Relaxed point defects in In2ZnGeN4 (Pmn21)

Each is one defect in a periodic cell, named by the atoms that it adds and removes. Nearby atoms may have rearranged, and its site needn't be the most stable one. Unless it was free, the lattice is the bulk crystal's, which may come from another functional.

N in place of one In atom (Ge8In15N33Zn8, charge -1, atomic moments summing to 0.7 μB), loosely relaxed in r2SCAN:
64
Lattice="6.744 5.8128 -5.4573 6.744 -5.8128 -5.4573 -6.744 5.8128 -5.4573" pbc="T T T"
N 6.745 5.066 -14.331
Zn 3.393 6.742 -13.659
In 8.404 3.928 -13.622
In 5.053 3.952 -13.632
N 6.616 0.997 -11.741
N 10.236 0.825 -11.568
N 3.402 6.636 -11.613
N 4.904 3.948 -11.481
N 8.533 3.949 -11.472
N 1.762 4.083 -11.492
N 1.732 9.67 -11.469
N 1.681 1.262 -11.166
In 4.777 1.872 -10.96
In 8.434 1.862 -10.939
Zn 6.712 4.843 -10.894
Ge 3.326 4.867 -10.95
In 1.666 7.603 -10.887
Zn 0.02 10.642 -10.889
N 3.355 -0.958 -9.054
N 3.388 4.941 -9.066
N 10.114 -0.917 -9.042
N 6.743 -0.763 -8.89
N 6.761 5.02 -8.864
N -0.037 5.09 -8.897
N -1.53 1.843 -8.779
N 5.123 1.838 -8.805
N 8.316 1.815 -8.78
N 1.561 7.647 -8.709
N -1.626 7.671 -8.733
In 1.671 3.937 -8.326
In 5.079 -1.862 -8.169
Zn 3.36 0.903 -8.199
Ge 6.717 0.975 -8.219
N 1.623 1.866 -8.181
In -1.664 3.91 -8.193
In 5.042 3.923 -8.215
In 8.414 3.867 -8.181
Ge -0.048 6.798 -8.157
In 8.432 -1.909 -8.138
Ge 0.015 0.976 -8.108
Zn 3.402 6.731 -8.146
N 6.695 0.971 -6.347
N -0.112 0.857 -6.23
N -3.841 6.547 -6.239
N 3.422 0.697 -6.13
N 1.791 4.106 -6.088
N 4.98 -1.882 -6.016
N -1.844 4.029 -6.027
N 4.96 3.997 -6.035
In 1.691 1.937 -5.748
In 5.307 -3.949 -5.482
Zn 6.763 -0.91 -5.495
Ge -3.486 4.775 -5.455
Zn 0.005 4.941 -5.461
Ge 3.373 4.881 -5.453
Ge 3.389 -1.019 -5.438
In -1.702 1.92 -5.38
In 5.024 1.897 -5.45
N 3.362 -0.982 -3.567
N 1.62 1.898 -3.51
N -1.502 1.84 -3.192
Zn 3.287 0.922 -2.864
Ge 0.158 0.975 -2.829
N 0.47 0.9 -0.888

Zn in place of one N atom (Ge8In16N31Zn9, charge +1), loosely relaxed in r2SCAN:
64
Lattice="6.744 5.8128 -5.4573 6.744 -5.8128 -5.4573 -6.744 5.8128 -5.4573" pbc="T T T"
N 6.762 5.016 -14.35
In 8.426 3.972 -13.586
In 5.024 4.088 -13.578
N 3.372 0.742 -11.596
N 10.117 0.793 -11.617
N 1.849 3.898 -11.595
N 3.316 6.563 -11.59
N 1.806 9.814 -11.495
N 4.95 4.026 -11.41
N 8.579 3.989 -11.419
In 5.034 1.913 -10.978
In 8.425 1.879 -10.958
In 1.7 1.862 -10.876
Ge 3.326 4.833 -10.887
Zn 6.76 4.904 -10.872
In 1.691 7.761 -10.892
Zn -0.913 5.149 -9.594
N 10.082 -0.897 -9.082
N 3.366 -0.899 -8.979
N 3.182 4.85 -9.014
N 6.768 -0.717 -8.795
N 5.13 1.886 -8.819
N 8.337 1.915 -8.805
N 6.746 5.037 -8.843
N -1.647 1.639 -8.748
N 1.586 1.792 -8.728
N 1.583 7.742 -8.739
N -1.702 7.873 -8.698
In 8.475 -1.982 -8.339
Ge 6.732 1.1 -8.257
Ge -0.079 6.954 -8.28
In 5.063 -1.896 -8.241
Ge 0.004 0.914 -8.189
Zn 10.018 0.89 -8.178
Zn 3.392 0.953 -8.172
In 1.402 3.899 -8.176
In 4.983 3.954 -8.223
In 8.499 3.979 -8.199
Zn -3.362 6.744 -8.161
Zn 3.299 6.708 -8.169
In -1.588 3.552 -7.84
N 6.735 1.092 -6.386
N -0.023 6.749 -6.389
N 6.748 -4.869 -6.279
N -0.02 0.915 -6.311
Zn 6.979 -0.844 -6.197
N 3.404 0.774 -6.128
N 4.941 4.011 -6.068
N 1.773 3.982 -6.002
N 5.072 -1.776 -5.944
N -1.806 3.898 -5.779
In 1.686 1.879 -5.512
Ge 3.367 4.865 -5.486
Zn 6.733 4.891 -5.474
In 5.052 -3.925 -5.429
Ge 3.404 -0.948 -5.441
In 5.032 1.978 -5.422
Ge -3.391 4.849 -5.39
Zn 0.004 4.932 -5.431
In -1.719 1.759 -5.345
N 3.644 -0.951 -3.543
N 1.574 1.764 -3.337
N -1.604 1.809 -3.21
Ge -0.001 0.953 -2.681

Zn in place of one N atom (Ge8In16N31Zn9, charge +3), loosely relaxed in r2SCAN:
64
Lattice="6.744 5.8128 -5.4573 6.744 -5.8128 -5.4573 -6.744 5.8128 -5.4573" pbc="T T T"
N 6.828 5.161 -14.316
In 5.051 3.897 -13.661
In 8.419 3.815 -13.552
N 6.759 0.936 -11.769
N 3.382 0.784 -11.607
N 1.778 4.091 -11.556
N 3.379 6.596 -11.61
N 4.96 3.989 -11.514
N 1.769 9.807 -11.454
N 8.517 3.97 -11.434
In 1.709 2.035 -11.341
In 5.077 1.911 -10.94
In 8.445 1.871 -10.887
Ge 3.388 4.867 -10.93
Zn 6.73 4.877 -10.887
In 1.685 7.706 -10.932
N 10.15 -0.911 -9.074
N 3.354 4.848 -9.061
N 3.257 -0.789 -9.017
Zn 1.794 0.716 -9.045
N 6.703 -0.705 -8.915
N 0.01 5.006 -8.877
N 6.733 5.095 -8.882
N -1.719 1.913 -8.759
N 5.28 1.929 -8.792
N 1.584 7.634 -8.777
N 8.361 1.884 -8.735
N -1.54 7.644 -8.731
In 8.405 -1.786 -8.275
In 1.686 3.826 -8.251
In 5.069 -1.853 -8.173
Zn 10.042 0.913 -8.173
Ge 6.81 1.014 -8.181
In 5.072 3.978 -8.174
In 8.402 3.966 -8.172
Ge 0.037 6.749 -8.169
Zn 3.33 6.69 -8.184
In -1.709 3.994 -8.145
Ge -0.391 0.947 -8.006
Zn 3.928 0.864 -7.942
N 6.71 -4.858 -6.315
N 6.728 0.95 -6.319
N -0.064 0.973 -6.225
N 3.357 6.568 -6.168
N 3.372 0.776 -6.09
N 1.792 3.937 -6.07
N 4.931 -1.82 -6.022
N -1.812 4.002 -5.978
N 4.969 3.981 -6.015
In 5.007 -3.906 -5.487
Zn 6.715 -0.883 -5.458
Ge 3.375 4.84 -5.49
Ge -3.394 4.858 -5.474
Zn 0.008 4.912 -5.491
Zn 6.727 4.917 -5.494
Ge 3.357 -0.98 -5.418
In -1.773 1.945 -5.375
In 1.69 1.901 -5.408
In 5.083 1.924 -5.406
N 3.351 -0.902 -3.563
N -1.644 1.887 -3.248
N 1.561 1.894 -3.234
Zn 3.398 0.933 -2.765
Ge -0.049 1.004 -2.738

Zn in place of one N atom (Ge8In16N31Zn9, charge +5), loosely relaxed in r2SCAN:
64
Lattice="6.744 5.8128 -5.4573 6.744 -5.8128 -5.4573 -6.744 5.8128 -5.4573" pbc="T T T"
N 6.712 5.013 -14.347
In 5.024 3.877 -13.559
In 8.424 3.914 -13.621
N 10.102 0.728 -11.573
In 1.843 1.681 -11.63
N 3.313 6.496 -11.57
N 8.497 3.943 -11.485
N 1.781 9.775 -11.467
N 1.74 3.845 -11.4
N 4.914 3.923 -11.427
In 5.092 1.849 -10.9
In 8.427 1.879 -10.922
Zn 6.728 4.8 -10.895
In 1.685 7.72 -10.865
Ge 3.343 4.769 -10.847
Zn 0.615 3.316 -9.875
N 3.334 -0.914 -9.043
N -0.722 2.222 -9.016
N 3.345 4.872 -8.988
N 10.123 -0.914 -8.932
N 6.719 5.002 -8.909
N -0.004 5.095 -8.922
N 6.683 -0.726 -8.824
N 5.153 1.876 -8.76
N 8.281 1.87 -8.776
N -1.582 7.679 -8.778
N 1.603 7.659 -8.723
In 8.338 -1.882 -8.258
In 5.036 -1.936 -8.222
Ge 6.718 1.027 -8.188
In 8.402 3.929 -8.165
Zn 3.407 6.788 -8.178
Ge -0.016 6.867 -8.202
Zn 3.713 0.734 -8.077
Ge -0.159 0.784 -8.069
In 5.048 3.927 -8.148
In -1.683 3.991 -8.087
Zn 9.7 0.761 -8.032
In 1.722 4.538 -7.757
N -0.01 0.877 -6.28
N 6.723 1.07 -6.33
N -3.184 6.436 -6.251
N 0.03 6.672 -6.344
N 4.906 -1.878 -6.059
N 3.359 0.73 -6.139
N -1.792 3.876 -5.974
N 4.94 3.995 -5.989
N 1.784 3.958 -5.79
Zn 6.426 -0.667 -5.62
In 5.049 -3.965 -5.536
Ge 3.324 -1.032 -5.461
In 5.003 1.957 -5.458
Zn 6.743 4.859 -5.471
In -1.751 1.815 -5.446
In 1.701 1.84 -5.411
Ge -3.374 4.772 -5.447
Zn -0.096 4.892 -5.369
Ge 3.422 4.849 -5.332
N 3.38 -1.024 -3.603
N -1.606 1.823 -3.317
N 1.581 1.801 -3.204
Zn 3.501 0.812 -2.854
Ge -0.072 0.899 -2.785
N -0.039 0.85 -0.915

Zn in place of one N atom (Ge8In16N31Zn9, charge -1), loosely relaxed in r2SCAN:
64
Lattice="6.744 5.8128 -5.4573 6.744 -5.8128 -5.4573 -6.744 5.8128 -5.4573" pbc="T T T"
N 6.599 4.941 -14.341
In 8.368 4.002 -13.651
In 4.989 3.85 -13.577
N 6.723 0.973 -11.769
N 10.132 0.784 -11.591
N 1.764 3.997 -11.588
N 3.314 6.586 -11.616
N 8.525 3.966 -11.496
N 1.777 9.78 -11.456
N 4.889 3.929 -11.434
In 1.77 1.864 -11.091
In 4.984 1.853 -10.906
In 8.437 1.892 -10.925
Zn 6.7 4.836 -10.879
Zn 0.026 4.897 -10.923
Ge 3.316 4.852 -10.923
In 1.678 7.71 -10.865
N 3.377 -0.917 -9.053
N 3.408 5.059 -9.071
N 10.122 -0.921 -8.99
N 6.709 -0.721 -8.86
N 6.735 5.014 -8.867
N 0.023 5.088 -8.876
N 5.319 1.896 -8.775
N 8.373 1.859 -8.763
N -1.61 7.628 -8.783
N -1.702 1.838 -8.747
Zn 1.833 1.802 -8.657
N 1.561 7.71 -8.714
In 8.392 -1.911 -8.297
In 5.088 -1.912 -8.171
Ge -0.161 0.887 -8.156
Zn 10.082 0.92 -8.167
Ge 6.838 0.998 -8.161
In -1.639 3.916 -8.182
In 8.419 3.927 -8.164
In 5 3.953 -8.208
Ge -0.023 6.821 -8.177
Zn 3.376 6.828 -8.158
Zn 3.872 0.765 -8.095
In 1.772 4.156 -8.023
N 6.737 0.959 -6.297
N -3.302 6.488 -6.32
N 3.382 0.731 -6.164
N -0.127 0.83 -6.24
N 4.963 -1.848 -6.022
N -1.79 3.945 -6.014
N 4.915 3.984 -6.044
N 1.745 4.083 -5.837
In 1.625 1.909 -5.632
Ge 3.366 -1.014 -5.453
In 5.037 1.926 -5.46
Ge -3.371 4.836 -5.49
Zn 6.716 4.917 -5.458
In 5.096 -3.933 -5.447
In -1.756 1.867 -5.438
Zn -0.064 4.949 -5.432
Ge 3.382 4.88 -5.389
N 3.381 -0.994 -3.6
N 1.568 1.817 -3.409
N -1.583 1.869 -3.294
Zn 3.352 0.877 -2.855
Ge -0.004 0.957 -2.786
N 0.002 0.92 -0.926

Zn in place of one N atom (Ge8In16N31Zn9, charge -3), loosely relaxed in r2SCAN:
64
Lattice="6.744 5.8128 -5.4573 6.744 -5.8128 -5.4573 -6.744 5.8128 -5.4573" pbc="T T T"
N 6.599 4.936 -14.355
In 4.978 3.908 -13.554
In 8.408 4.098 -13.638
N 6.705 0.999 -11.753
N 10.139 0.793 -11.6
N 1.783 4.022 -11.643
N 3.32 6.607 -11.598
N 8.552 3.976 -11.474
N 1.789 9.771 -11.46
N 4.888 3.937 -11.41
In 1.736 1.91 -11.006
In 4.95 1.849 -10.873
In 8.442 1.899 -10.933
Zn 6.715 4.832 -10.864
Zn 0.046 4.908 -10.941
Ge 3.312 4.867 -10.916
In 1.684 7.72 -10.826
N 3.468 -1.057 -9.084
N 3.376 5.07 -9.065
N 10.117 -0.908 -9.015
N 6.728 -0.736 -8.862
N -0.065 5.26 -8.943
N 8.359 1.844 -8.775
N 5.304 1.852 -8.758
N 6.715 4.968 -8.85
N -1.743 1.785 -8.735
N -1.664 7.708 -8.746
N 1.547 7.778 -8.678
Zn 1.815 1.863 -8.587
In 8.41 -1.95 -8.343
Ge -0.134 0.898 -8.178
Zn 10.049 0.915 -8.156
Ge 6.824 0.988 -8.163
In -1.553 3.875 -8.22
In 4.938 3.903 -8.215
In 8.418 3.897 -8.157
Zn 3.373 6.841 -8.162
Ge -0.065 6.918 -8.163
In 5.129 -1.937 -8.138
Zn 3.694 0.765 -8.145
In 1.615 4.191 -8.121
N 6.763 0.978 -6.297
N -3.344 6.494 -6.29
N -0.127 0.809 -6.246
N 3.471 0.68 -6.085
N -1.761 3.948 -6.057
N 4.919 3.984 -6.051
N 4.997 -1.892 -5.992
N 1.75 4.093 -5.868
In 1.685 1.88 -5.745
Ge -3.344 4.813 -5.495
Zn 6.722 4.905 -5.468
In 5.126 -3.97 -5.425
Ge 3.412 -1.035 -5.401
In -1.726 1.883 -5.442
In 5.052 1.921 -5.44
Zn -0.051 4.946 -5.442
Ge 3.375 4.878 -5.417
N 3.401 -1.042 -3.548
N 1.572 1.781 -3.467
N -1.557 1.843 -3.296
Ge 0.013 0.926 -2.801
Zn 3.348 0.859 -2.84
N 0.029 0.903 -0.937

Zn in place of one N atom (Ge8In16N31Zn9, charge +2, atomic moments summing to 0.7 μB), loosely relaxed in r2SCAN:
64
Lattice="6.744 5.8128 -5.4573 6.744 -5.8128 -5.4573 -6.744 5.8128 -5.4573" pbc="T T T"
N 6.826 5.217 -14.301
In 5.08 3.955 -13.651
In 8.404 3.848 -13.575
N 6.77 0.936 -11.771
N 10.11 0.757 -11.615
N 1.766 4.065 -11.567
N 3.353 6.584 -11.599
N 4.94 3.981 -11.501
N 8.511 3.97 -11.45
N 1.774 9.811 -11.45
In 1.754 1.994 -11.263
In 5.071 1.899 -10.953
In 8.452 1.876 -10.89
Ge 3.358 4.851 -10.924
Zn 6.714 4.866 -10.878
In 1.676 7.713 -10.927
N 10.143 -0.916 -9.064
Zn 1.806 0.747 -9.07
N 3.282 -0.8 -9.027
N 3.311 4.825 -9.049
N 6.71 -0.715 -8.91
N -0.005 5.023 -8.883
N 6.722 5.082 -8.871
N 5.284 1.923 -8.799
N 1.586 7.648 -8.771
N -1.731 1.91 -8.737
N 8.361 1.884 -8.736
N -1.526 7.685 -8.738
In 8.409 -1.82 -8.269
In 5.068 -1.87 -8.178
Zn 10.052 0.91 -8.167
Ge 6.814 1.008 -8.185
In 1.633 3.782 -8.232
In 5.052 3.976 -8.176
In 8.398 3.968 -8.167
Zn 3.321 6.679 -8.175
Ge 0.033 6.763 -8.173
In -1.72 3.992 -8.149
Zn 3.932 0.852 -7.954
Ge -0.284 1.077 -7.972
N 6.718 -4.846 -6.333
N 6.723 0.951 -6.322
N -3.3 6.563 -6.255
N -0.097 0.942 -6.156
N 3.374 0.777 -6.101
N 1.793 3.942 -6.052
N 4.929 -1.826 -6.027
N -1.805 3.983 -5.978
N 4.971 3.99 -6.017
In 5.028 -3.912 -5.465
Zn 6.719 -0.893 -5.466
Ge 3.374 4.84 -5.479
Ge -3.379 4.871 -5.489
Zn 0.008 4.907 -5.489
Zn 6.733 4.947 -5.478
Ge 3.353 -0.985 -5.434
In -1.795 1.928 -5.365
In 1.669 1.89 -5.428
In 5.08 1.934 -5.409
N 3.342 -0.907 -3.583
N 1.559 1.879 -3.267
N -1.652 1.87 -3.24
Zn 3.403 0.943 -2.811
Ge -0.044 1.001 -2.74

Zn in place of one N atom (Ge8In16N31Zn9, charge +4, atomic moments summing to 0.6 μB), loosely relaxed in r2SCAN:
64
Lattice="6.744 5.8128 -5.4573 6.744 -5.8128 -5.4573 -6.744 5.8128 -5.4573" pbc="T T T"
N 6.744 5.05 -14.34
In 5.063 3.901 -13.584
In 8.426 3.919 -13.624
In 1.83 1.688 -11.561
N 3.308 6.502 -11.583
N 8.503 3.949 -11.482
N 1.783 9.786 -11.472
N 1.694 3.861 -11.377
N 4.899 3.933 -11.449
In 5.088 1.866 -10.9
In 8.419 1.881 -10.917
Ge 3.329 4.776 -10.852
Zn 6.723 4.827 -10.916
In 1.68 7.724 -10.879
Zn 0.534 3.151 -9.788
N 3.341 -0.902 -9.035
N 10.131 -0.921 -8.951
N -1.018 2.158 -9.002
N 3.385 4.904 -8.999
N 0.023 5.046 -8.889
N 6.734 5.025 -8.919
N 6.706 -0.723 -8.845
N 5.159 1.878 -8.754
N 8.289 1.876 -8.764
N -1.539 7.671 -8.771
N 1.605 7.667 -8.737
In 5.049 -1.91 -8.228
In 8.355 -1.87 -8.226
Ge 6.723 1.017 -8.181
In 5.076 3.938 -8.153
In 8.411 3.944 -8.173
Ge 0.026 6.822 -8.185
Zn 3.372 6.773 -8.186
Zn 3.644 0.79 -8.091
Zn 9.765 0.783 -8.068
Ge -0.058 0.875 -8.11
In -1.711 4.009 -8.077
In 1.794 4.233 -7.855
N -0.009 0.902 -6.291
N 6.727 1.029 -6.322
N 0.015 6.698 -6.326
N -3.195 6.448 -6.243
N 4.917 -1.858 -6.066
N 3.356 0.745 -6.135
N 3.325 6.53 -6.139
N -1.792 3.89 -5.961
N 4.94 3.988 -5.991
N 1.781 3.946 -5.809
In 4.988 -3.96 -5.572
Zn 6.521 -0.729 -5.567
Ge 3.336 -1.016 -5.465
In -1.75 1.816 -5.451
In 5.019 1.936 -5.452
Zn 6.736 4.871 -5.454
In 1.693 1.835 -5.386
Ge -3.371 4.781 -5.436
Ge 3.403 4.844 -5.355
Zn -0.057 4.904 -5.402
N 3.374 -0.978 -3.606
N -1.609 1.835 -3.31
N 1.587 1.817 -3.183
Ge -0.066 0.92 -2.775
Zn 3.506 0.854 -2.839
N -0.056 0.864 -0.903

Zn in place of one N atom (Ge8In16N31Zn9, charge -2, atomic moments summing to 0.6 μB), loosely relaxed in r2SCAN:
64
Lattice="6.744 5.8128 -5.4573 6.744 -5.8128 -5.4573 -6.744 5.8128 -5.4573" pbc="T T T"
N 6.602 4.939 -14.348
In 4.985 3.878 -13.57
In 8.39 4.044 -13.645
N 6.712 0.986 -11.761
N 10.136 0.789 -11.597
N 1.774 4.016 -11.622
N 3.319 6.599 -11.611
N 8.539 3.969 -11.484
N 1.783 9.775 -11.458
N 4.889 3.933 -11.426
In 1.747 1.896 -11.039
In 4.966 1.852 -10.888
In 8.439 1.893 -10.928
Zn 6.708 4.833 -10.871
Zn 0.036 4.905 -10.933
Ge 3.316 4.862 -10.924
In 1.683 7.714 -10.846
N 3.431 -1.004 -9.066
N 3.397 5.071 -9.073
N 10.121 -0.912 -9.006
N 6.719 -0.728 -8.862
N 6.724 4.99 -8.858
N -0.024 5.17 -8.908
N 5.307 1.872 -8.765
N 8.364 1.851 -8.769
N -1.639 7.665 -8.764
N -1.718 1.813 -8.741
N 1.552 7.739 -8.696
Zn 1.825 1.841 -8.613
In 8.402 -1.928 -8.323
In 5.114 -1.926 -8.151
Ge -0.141 0.892 -8.166
Zn 10.066 0.92 -8.165
Ge 6.828 0.993 -8.162
In -1.603 3.897 -8.201
In 4.968 3.927 -8.213
In 8.415 3.911 -8.16
Zn 3.379 6.838 -8.161
Ge -0.047 6.866 -8.171
Zn 3.774 0.76 -8.122
In 1.699 4.181 -8.077
N 6.75 0.97 -6.296
N -3.33 6.493 -6.296
N -0.127 0.818 -6.242
N 3.43 0.703 -6.115
N 4.98 -1.871 -6.003
N -1.775 3.947 -6.038
N 4.918 3.984 -6.048
N 1.747 4.089 -5.859
In 1.656 1.894 -5.69
In 5.043 1.922 -5.451
Ge -3.358 4.822 -5.489
Zn 6.72 4.911 -5.465
In 5.112 -3.953 -5.436
Ge 3.389 -1.025 -5.424
In -1.739 1.875 -5.439
Zn -0.058 4.947 -5.437
Ge 3.378 4.879 -5.405
N 3.386 -1.016 -3.571
N 1.571 1.8 -3.441
N -1.566 1.857 -3.295
Ge 0.007 0.942 -2.794
Zn 3.345 0.869 -2.84
N 0.017 0.913 -0.932

Zn in place of one Ge atom (Ge7In16N32Zn9, charge -2), relaxed in r2SCAN:
64
Lattice="6.744 5.8128 -5.4573 6.744 -5.8128 -5.4573 -6.744 5.8128 -5.4573" pbc="T T T"
N 6.744 4.955 -14.416
In 5.098 3.96 -13.646
In 8.391 3.96 -13.646
N 6.744 0.938 -11.766
N 3.356 6.567 -11.611
N 1.785 3.972 -11.49
N 4.939 3.953 -11.474
N 8.551 3.952 -11.474
N 1.817 9.763 -11.505
In 1.693 1.877 -10.868
In 5.033 1.875 -10.921
In 8.455 1.875 -10.921
Ge 3.365 4.838 -10.912
Zn 6.747 4.911 -10.897
In 1.702 7.701 -10.896
N 3.381 -0.94 -9.041
N 10.108 -0.94 -9.041
N 3.38 4.91 -9.047
N 6.744 -0.75 -8.875
N 0.001 5.063 -8.878
N 5.181 1.845 -8.762
N 8.308 1.846 -8.762
N -1.719 1.903 -8.764
N 1.719 1.902 -8.764
N 6.744 5.045 -8.844
N -1.591 7.652 -8.738
N 1.591 7.652 -8.737
In 5.067 -1.888 -8.186
In 8.421 -1.888 -8.186
Zn 3.37 0.935 -8.199
Zn 10.118 0.935 -8.199
Zn 0 0.984 -8.193
Ge 6.745 0.984 -8.18
In -1.684 3.916 -8.195
In 1.685 3.915 -8.195
In 5.053 3.922 -8.199
In 8.435 3.922 -8.199
Zn 3.383 6.737 -8.188
Ge 0 6.793 -8.181
N 6.745 -4.876 -6.312
N 6.745 0.946 -6.307
N 3.389 0.755 -6.154
N 0 0.904 -6.207
N -3.378 6.558 -6.162
N 3.379 6.557 -6.161
N 4.96 -1.841 -6.032
N -1.782 3.973 -6.017
N 1.783 3.974 -6.017
N 4.928 3.95 -6.048
Ge 3.38 -0.974 -5.455
Zn 6.745 -0.916 -5.459
In -1.675 1.869 -5.482
In 1.676 1.87 -5.483
Ge -3.364 4.831 -5.453
Ge 3.366 4.83 -5.453
Zn 0 4.892 -5.461
Zn 6.745 4.881 -5.469
In 5.053 -3.935 -5.411
In 5.043 1.888 -5.44
N 3.364 -0.903 -3.59
N -1.584 1.854 -3.288
N 1.584 1.854 -3.288
Zn 3.361 0.925 -2.731
Ge 0 0.985 -2.724

Zn in place of one Ge atom (Ge7In16N32Zn9, charge -1, atomic moments summing to 0.8 μB), loosely relaxed in r2SCAN:
64
Lattice="6.744 5.8128 -5.4573 6.744 -5.8128 -5.4573 -6.744 5.8128 -5.4573" pbc="T T T"
N 6.746 4.98 -14.427
In 5.083 3.965 -13.645
In 8.407 3.964 -13.645
N 6.744 0.934 -11.765
N 3.354 6.565 -11.609
N 1.785 3.961 -11.481
N 4.947 3.965 -11.478
N 8.543 3.965 -11.478
N 1.811 9.768 -11.498
In 1.698 1.869 -10.888
In 5.04 1.882 -10.92
In 8.448 1.881 -10.92
Ge 3.363 4.836 -10.912
Zn 6.745 4.916 -10.909
In 1.698 7.701 -10.904
N 3.384 -0.937 -9.041
N 10.105 -0.937 -9.041
N 3.37 4.895 -9.043
N 6.744 -0.754 -8.873
N 0 5.055 -8.875
N 6.744 5.053 -8.861
N -1.716 1.876 -8.766
N 1.717 1.875 -8.766
N 5.181 1.851 -8.761
N 8.307 1.851 -8.761
N -1.582 7.663 -8.741
N 1.583 7.662 -8.741
In 5.069 -1.89 -8.182
In 8.42 -1.889 -8.182
Zn 3.392 0.932 -8.196
Zn 10.096 0.933 -8.196
Zn -0.001 1.007 -8.19
Ge 6.744 0.981 -8.18
In -1.682 3.912 -8.183
In 1.681 3.911 -8.183
In 5.06 3.928 -8.196
In 8.429 3.928 -8.197
Zn 3.376 6.734 -8.188
Ge 0 6.792 -8.176
N 6.744 -4.88 -6.315
N 6.745 0.938 -6.306
N 3.391 0.753 -6.151
N 0.001 0.933 -6.225
N -3.367 6.558 -6.162
N 3.368 6.558 -6.163
N 4.961 -1.851 -6.024
N -1.781 3.967 -6.016
N 1.783 3.967 -6.016
N 4.935 3.956 -6.04
Ge 3.383 -0.976 -5.455
Zn 6.745 -0.919 -5.459
In -1.688 1.869 -5.468
In 1.689 1.869 -5.467
Ge -3.362 4.831 -5.453
Ge 3.364 4.831 -5.454
Zn 0.001 4.89 -5.456
Zn 6.745 4.888 -5.485
In 5.046 -3.944 -5.43
In 5.048 1.888 -5.447
N 3.375 -0.916 -3.586
N -1.59 1.849 -3.284
N 1.59 1.849 -3.283
Zn 3.369 0.922 -2.731
Ge 0 0.986 -2.727

Zn in place of one In atom (Ge8In15N32Zn9, charge -1), loosely relaxed in r2SCAN:
64
Lattice="6.744 5.8128 -5.4573 6.744 -5.8128 -5.4573 -6.744 5.8128 -5.4573" pbc="T T T"
N 6.739 5.059 -14.344
In 5.069 3.934 -13.646
In 8.416 3.937 -13.648
N 6.73 0.946 -11.763
N 3.29 0.79 -11.582
N 10.133 0.763 -11.601
N 3.37 6.553 -11.613
N 4.961 3.966 -11.481
N 8.534 3.971 -11.481
N 1.787 9.767 -11.483
N 1.8 3.885 -11.438
Zn 1.696 1.878 -10.91
In 4.988 1.875 -10.924
In 8.444 1.885 -10.92
Ge 3.356 4.806 -10.915
Zn 0.031 4.863 -10.925
Zn 6.74 4.913 -10.922
In 1.7 7.689 -10.914
Zn 0.025 10.765 -10.93
N 3.373 -0.938 -9.043
N 10.103 -0.946 -9.043
N 3.381 4.885 -9.042
N 6.763 -0.762 -8.879
N 0.001 5.061 -8.883
N 6.749 5.071 -8.879
N 1.579 1.837 -8.842
N 5.167 1.849 -8.754
N 8.327 1.85 -8.755
N -1.585 1.851 -8.756
N -1.583 7.66 -8.751
N 1.582 7.661 -8.745
In 5.071 -1.879 -8.193
Zn 3.339 0.931 -8.23
Zn 10.121 0.908 -8.196
Ge 0.022 0.995 -8.218
Ge 6.746 0.975 -8.187
In -1.676 3.934 -8.187
In 1.679 3.887 -8.248
In 5.076 3.934 -8.188
In 8.42 3.934 -8.188
Zn 3.381 6.723 -8.184
Ge -0.002 6.789 -8.178
In 8.426 -1.913 -8.129
Zn -3.403 6.742 -8.149
N 6.826 -4.825 -6.296
N 0.003 0.946 -6.335
N 6.748 0.922 -6.314
N 3.372 0.759 -6.172
N 1.796 3.972 -6.063
N 4.951 -1.844 -6.028
N -1.803 3.976 -6.022
N 4.963 3.971 -6.021
In 5.103 -3.93 -5.468
Ge 3.375 -0.97 -5.458
In -1.698 1.881 -5.462
In 1.697 1.895 -5.475
In 5.049 1.878 -5.461
Ge 3.37 4.834 -5.46
Ge -3.395 4.87 -5.461
Zn 0.008 4.897 -5.466
N 3.372 -0.922 -3.585
N -1.571 1.848 -3.293
N 1.585 1.852 -3.331
Ge 0.026 0.993 -2.698

Ge in place of one N atom (Ge9In16N31Zn8, charge +1, atomic moments summing to 1.4 μB), loosely relaxed in r2SCAN:
64
Lattice="6.744 5.8128 -5.4573 6.744 -5.8128 -5.4573 -6.744 5.8128 -5.4573" pbc="T T T"
N 6.643 5.007 -14.332
In 4.987 3.908 -13.607
In 8.378 3.975 -13.647
N 6.725 0.956 -11.78
N 10.096 0.766 -11.622
N 1.752 4.045 -11.595
N 3.324 6.591 -11.622
N 4.892 3.948 -11.458
N 8.508 3.975 -11.494
N 1.763 9.795 -11.462
In 1.742 1.934 -11.348
In 5.018 1.873 -10.904
In 8.423 1.899 -10.926
Zn 6.702 4.848 -10.896
Ge 3.327 4.864 -10.936
In 1.666 7.714 -10.896
N 3.378 -0.964 -9.053
N 3.382 4.992 -9.07
N 10.104 -0.9 -9.045
N 6.691 -0.716 -8.895
N 6.719 5.031 -8.884
N -0.067 5.138 -8.909
Ge 1.802 1.846 -8.787
N 5.249 1.88 -8.766
N 8.34 1.868 -8.768
N -1.63 7.687 -8.775
N -1.696 1.849 -8.741
N 1.544 7.7 -8.742
In 8.38 -1.845 -8.314
In 5.083 -1.915 -8.169
Zn 10.053 0.933 -8.183
Ge 6.796 1.005 -8.178
In -1.689 3.933 -8.188
In 5.019 3.943 -8.205
In 8.396 3.934 -8.168
Zn 3.357 6.818 -8.183
Ge -0.056 6.866 -8.185
Zn 3.776 0.74 -8.082
Ge -0.21 0.898 -8.101
In 1.668 4.314 -8.068
N 6.726 0.955 -6.316
N -3.32 6.523 -6.258
N -0.099 0.882 -6.233
N 3.378 0.743 -6.121
N 4.939 -1.855 -6.018
N -1.805 3.962 -6.029
N 4.924 3.98 -6.05
N 1.755 3.997 -5.949
Zn 6.723 -0.9 -5.484
In 1.648 1.863 -5.503
In 5.046 1.923 -5.461
Ge -3.385 4.833 -5.477
Zn -0.073 4.935 -5.456
Zn 6.714 4.91 -5.457
In 5.041 -3.936 -5.446
Ge 3.348 -1.009 -5.445
In -1.767 1.897 -5.443
Ge 3.38 4.861 -5.442
N 3.348 -0.968 -3.591
N 1.55 1.844 -3.307
N -1.611 1.857 -3.301
Zn 3.379 0.885 -2.829
Ge -0.048 0.953 -2.775
N -0.038 0.918 -0.902
